Relaxed point defects in YCu (Pnma)

Each is one defect in a periodic cell, named by the atoms that it adds and removes. Nearby atoms may have rearranged, and its site needn't be the most stable one. Unless it was free, the lattice is the bulk crystal's, which may come from another functional.

One Y vacancy (Cu24Y23), relaxed in r2SCAN:
47
Lattice="7.1928 -4.476 -5.3378 7.1928 -4.476 5.3378 7.1928 -17.9038 0" pbc="T T T"
Y 8.477 -7.867 -4.605
Y 12.088 -12.317 -3.379
Y 4.876 -3.334 -3.37
Cu 14.137 -19.009 -3.314
Y 12.096 -16.802 -3.345
Cu 6.912 -5.607 -3.304
Cu 14.638 -21.26 -2.161
Y 16.657 -23.452 -2.02
Cu 14.659 -16.789 -2.008
Cu 7.445 -12.336 -1.983
Cu 7.417 -7.837 -2
Y 9.469 -14.627 -1.892
Y 9.481 -10.066 -1.929
Cu 18.218 -21.279 -0.66
Y 13.09 -19.022 -0.721
Y 13.096 -14.575 -0.717
Cu 11.003 -12.299 -0.673
Y 5.867 -10.08 -0.715
Y 13.089 -10.035 -0.699
Cu 11 -7.812 -0.66
Y 5.86 -5.575 -0.716
Cu 3.774 -3.349 -0.674
Cu 10.945 -16.792 -0.562
Cu 17.751 -23.487 0.642
Y 15.685 -21.272 0.651
Cu 10.617 -19.028 0.653
Cu 17.744 -19.048 0.651
Y 15.712 -16.819 0.732
Cu 10.647 -14.539 0.663
Y 8.508 -12.265 0.722
Cu 10.589 -10.049 0.669
Y 8.492 -7.801 0.734
Cu 3.36 -5.608 0.669
Y 12.095 -12.305 1.942
Y 4.859 -3.344 1.95
Cu 14.176 -19.029 2.018
Y 12.136 -16.805 1.971
Cu 14.166 -14.572 2.023
Cu 6.968 -10.053 2.017
Cu 6.944 -5.592 2.019
Cu 14.56 -21.257 3.212
Y 9.489 -14.605 3.316
Y 16.639 -23.422 3.435
Y 9.482 -10.062 3.397
Cu 7.415 -7.805 3.356
Y 13.09 -19.042 4.638
Cu 10.999 -12.325 4.667

One Cu vacancy (Cu23Y24), relaxed in r2SCAN:
47
Lattice="7.1928 -4.476 -5.3378 7.1928 -4.476 5.3378 7.1928 -17.9038 0" pbc="T T T"
Y 8.511 -7.852 -4.603
Cu 14.162 -18.954 -3.364
Y 12.074 -16.771 -3.37
Y 12.102 -12.313 -3.397
Cu 6.969 -5.665 -3.366
Y 4.976 -3.35 -3.4
Y 16.685 -23.51 -1.957
Cu 14.611 -16.773 -2.003
Cu 7.413 -12.314 -2.008
Cu 7.415 -7.845 -1.995
Y 9.475 -14.545 -1.94
Y 9.493 -10.076 -1.938
Cu 18.189 -21.265 -0.666
Y 13.068 -19.024 -0.734
Y 13.075 -14.54 -0.709
Cu 11.018 -12.308 -0.655
Y 5.885 -10.082 -0.706
Y 13.089 -10.081 -0.727
Cu 3.816 -7.835 -0.658
Y 5.885 -5.59 -0.736
Cu 3.85 -3.354 -0.666
Cu 10.975 -16.787 -0.644
Cu 11.025 -7.83 -0.644
Cu 17.757 -23.492 0.656
Y 15.699 -21.263 0.74
Cu 10.554 -19.012 0.669
Cu 17.741 -19.028 0.65
Y 15.684 -16.79 0.715
Cu 10.548 -14.555 0.665
Y 8.516 -12.288 0.731
Cu 10.588 -10.059 0.667
Y 8.509 -7.823 0.72
Cu 3.387 -5.604 0.667
Y 8.456 -16.787 0.774
Y 12.084 -16.787 1.942
Cu 14.164 -19.033 1.991
Cu 14.162 -14.55 2.024
Y 12.085 -12.32 1.961
Cu 6.984 -10.067 2.024
Cu 6.983 -5.583 1.992
Y 4.904 -3.358 1.95
Cu 14.616 -21.262 3.343
Cu 7.422 -7.83 3.33
Y 16.684 -23.509 3.401
Y 9.489 -14.545 3.378
Y 9.505 -10.05 3.397
Y 13.081 -19.012 4.613
